Relaxed surfaces of BaLa2O4 (Pnma)

Miller indices refer to the conventional cell with roughly a = 10.7 Å, b = 3.7 Å, c = 12.7 Å. A slab's termination, or an adsorbate's site, needn't be the most stable one. Unless it was free, the lattice is the bulk crystal's, which may come from another functional.

A (001) slab with H2O added as an adsorbate (Ba8H2La16O33), relaxed in r2SCAN+rVV10 with the first 40 atoms held:
59
Lattice="7.4073 0 0 0 10.5931 0 0 0 27.5434" pbc="T T F"
O 0.926 5.523 7.015
O 4.63 5.523 7.015
O 2.778 2.233 7.644
O 6.481 2.233 7.644
Ba 0.926 7.846 7.726
Ba 4.63 7.846 7.726
La 0.926 0.918 7.996
La 4.63 0.918 7.996
La 2.778 4.546 7.969
La 6.481 4.546 7.969
O 2.778 9.791 8.147
O 6.481 9.791 8.147
O 2.778 6.842 9.405
O 6.481 6.842 9.405
O 0.926 3.985 9.726
O 4.63 3.985 9.726
O 0.926 0.601 10.236
O 4.63 0.601 10.236
La 2.778 9.534 10.709
La 6.481 9.534 10.709
La 0.926 6.015 10.988
La 4.63 6.015 10.988
Ba 2.778 2.566 11.124
Ba 6.481 2.566 11.124
O 0.926 8.326 11.712
O 4.63 8.326 11.712
O 2.778 5.44 12.304
O 6.481 5.44 12.304
O 2.778 0.143 12.739
O 6.481 0.143 12.739
O 0.926 3.029 13.331
O 4.63 3.029 13.331
Ba 2.778 7.863 13.919
Ba 6.481 7.863 13.919
La 0.926 0.718 14.056
La 4.63 0.718 14.056
La 2.778 4.238 14.335
La 6.481 4.238 14.335
O 0.926 5.897 14.807
O 4.63 5.897 14.807
O 0.94 9.292 15.324
O 4.615 9.292 15.325
O 2.778 1.51 15.657
O 6.482 1.491 15.662
O 2.778 4.488 16.849
O 6.481 4.481 16.885
La 0.925 6.195 17.045
La 4.631 6.196 17.045
La 2.778 9.814 17.032
La 6.482 9.841 17.084
O 6.482 7.522 17.328
Ba 0.946 2.549 17.363
Ba 4.608 2.55 17.356
O 2.778 7.518 17.351
O 0.923 0.16 18.109
O 4.632 0.161 18.109
H 2.015 0.943 19.242
H 3.549 0.947 19.232
O 2.781 1.549 19.449

A (001) slab with H2O added as an adsorbate (Ba8H2La16O33), relaxed in r2SCAN+rVV10 with the first 40 atoms held:
59
Lattice="7.4073 0 0 0 10.5931 0 0 0 27.5434" pbc="T T F"
O 0.926 5.523 7.015
O 4.63 5.523 7.015
O 2.778 2.233 7.644
O 6.481 2.233 7.644
Ba 0.926 7.846 7.726
Ba 4.63 7.846 7.726
La 0.926 0.918 7.996
La 4.63 0.918 7.996
La 2.778 4.546 7.969
La 6.481 4.546 7.969
O 2.778 9.791 8.147
O 6.481 9.791 8.147
O 2.778 6.842 9.405
O 6.481 6.842 9.405
O 0.926 3.985 9.726
O 4.63 3.985 9.726
O 0.926 0.601 10.236
O 4.63 0.601 10.236
La 2.778 9.534 10.709
La 6.481 9.534 10.709
La 0.926 6.015 10.988
La 4.63 6.015 10.988
Ba 2.778 2.566 11.124
Ba 6.481 2.566 11.124
O 0.926 8.326 11.712
O 4.63 8.326 11.712
O 2.778 5.44 12.304
O 6.481 5.44 12.304
O 2.778 0.143 12.739
O 6.481 0.143 12.739
O 0.926 3.029 13.331
O 4.63 3.029 13.331
Ba 2.778 7.863 13.919
Ba 6.481 7.863 13.919
La 0.926 0.718 14.056
La 4.63 0.718 14.056
La 2.778 4.238 14.335
La 6.481 4.238 14.335
O 0.926 5.897 14.807
O 4.63 5.897 14.807
O 4.641 9.283 15.334
O 0.897 9.301 15.352
O 2.76 1.384 15.669
O 6.491 1.429 15.705
O 6.503 4.489 16.767
O 2.79 4.469 16.875
La 4.632 6.135 17.046
La 0.923 6.188 17.039
La 2.799 9.809 17.007
La 6.423 9.798 17.027
O 2.792 7.505 17.252
O 6.471 7.508 17.334
Ba 0.93 2.593 17.354
Ba 4.745 2.495 17.561
O 4.599 0.062 18.038
O 0.964 0.071 18.352
H 0.526 0.528 19.088
O 6.771 2.342 19.297
H 6.51 2.057 20.176

A (001) slab with H2O added as an adsorbate (Ba8H2La16O33), relaxed in r2SCAN+rVV10 with the first 40 atoms held:
59
Lattice="7.4073 0 0 0 10.5931 0 0 0 27.5434" pbc="T T F"
O 0.926 5.523 7.015
O 4.63 5.523 7.015
O 2.778 2.233 7.644
O 6.481 2.233 7.644
Ba 0.926 7.846 7.726
Ba 4.63 7.846 7.726
La 0.926 0.918 7.996
La 4.63 0.918 7.996
La 2.778 4.546 7.969
La 6.481 4.546 7.969
O 2.778 9.791 8.147
O 6.481 9.791 8.147
O 2.778 6.842 9.405
O 6.481 6.842 9.405
O 0.926 3.985 9.726
O 4.63 3.985 9.726
O 0.926 0.601 10.236
O 4.63 0.601 10.236
La 2.778 9.534 10.709
La 6.481 9.534 10.709
La 0.926 6.015 10.988
La 4.63 6.015 10.988
Ba 2.778 2.566 11.124
Ba 6.481 2.566 11.124
O 0.926 8.326 11.712
O 4.63 8.326 11.712
O 2.778 5.44 12.304
O 6.481 5.44 12.304
O 2.778 0.143 12.739
O 6.481 0.143 12.739
O 0.926 3.029 13.331
O 4.63 3.029 13.331
Ba 2.778 7.863 13.919
Ba 6.481 7.863 13.919
La 0.926 0.718 14.056
La 4.63 0.718 14.056
La 2.778 4.238 14.335
La 6.481 4.238 14.335
O 0.926 5.897 14.807
O 4.63 5.897 14.807
O 0.92 9.398 15.397
O 4.633 9.433 15.363
O 2.768 1.48 15.707
O 6.486 1.48 15.705
O 2.88 7.499 16.716
O 6.372 7.501 16.739
O 2.767 4.453 16.91
O 6.481 4.453 16.904
La 4.626 6.09 17.023
La 0.924 6.352 17.037
La 6.471 9.775 17.048
La 2.78 9.772 17.05
Ba 0.92 2.661 17.257
Ba 4.624 2.432 17.363
O 4.623 0.064 18.097
O 0.92 0.501 18.399
O 0.937 8.421 18.639
H 0.923 10.315 18.977
H 0.942 8.309 19.593

A (001) slab with H2O added as an adsorbate (Ba8H2La16O33), relaxed in r2SCAN+rVV10 with the first 40 atoms held:
59
Lattice="7.4073 0 0 0 10.5931 0 0 0 27.5434" pbc="T T F"
O 0.926 5.523 7.015
O 4.63 5.523 7.015
O 2.778 2.233 7.644
O 6.481 2.233 7.644
Ba 0.926 7.846 7.726
Ba 4.63 7.846 7.726
La 0.926 0.918 7.996
La 4.63 0.918 7.996
La 2.778 4.546 7.969
La 6.481 4.546 7.969
O 2.778 9.791 8.147
O 6.481 9.791 8.147
O 2.778 6.842 9.405
O 6.481 6.842 9.405
O 0.926 3.985 9.726
O 4.63 3.985 9.726
O 0.926 0.601 10.236
O 4.63 0.601 10.236
La 2.778 9.534 10.709
La 6.481 9.534 10.709
La 0.926 6.015 10.988
La 4.63 6.015 10.988
Ba 2.778 2.566 11.124
Ba 6.481 2.566 11.124
O 0.926 8.326 11.712
O 4.63 8.326 11.712
O 2.778 5.44 12.304
O 6.481 5.44 12.304
O 2.778 0.143 12.739
O 6.481 0.143 12.739
O 0.926 3.029 13.331
O 4.63 3.029 13.331
Ba 2.778 7.863 13.919
Ba 6.481 7.863 13.919
La 0.926 0.718 14.056
La 4.63 0.718 14.056
La 2.778 4.238 14.335
La 6.481 4.238 14.335
O 0.926 5.897 14.807
O 4.63 5.897 14.807
O 0.906 9.28 15.327
O 4.65 9.275 15.325
O 2.775 1.536 15.65
O 6.481 1.529 15.65
O 6.469 4.493 16.83
O 2.782 4.496 16.9
La 4.631 6.197 17.045
La 0.95 6.18 17.072
La 2.774 9.845 17.074
La 6.477 9.848 17.078
Ba 0.914 2.552 17.343
Ba 4.63 2.55 17.33
O 2.784 7.524 17.346
O 6.468 7.539 17.576
O 0.923 0.225 18.037
O 4.625 0.226 18.031
H 6.831 6.926 19.041
O 7.251 6.26 19.676
H 0.154 6.766 20.431
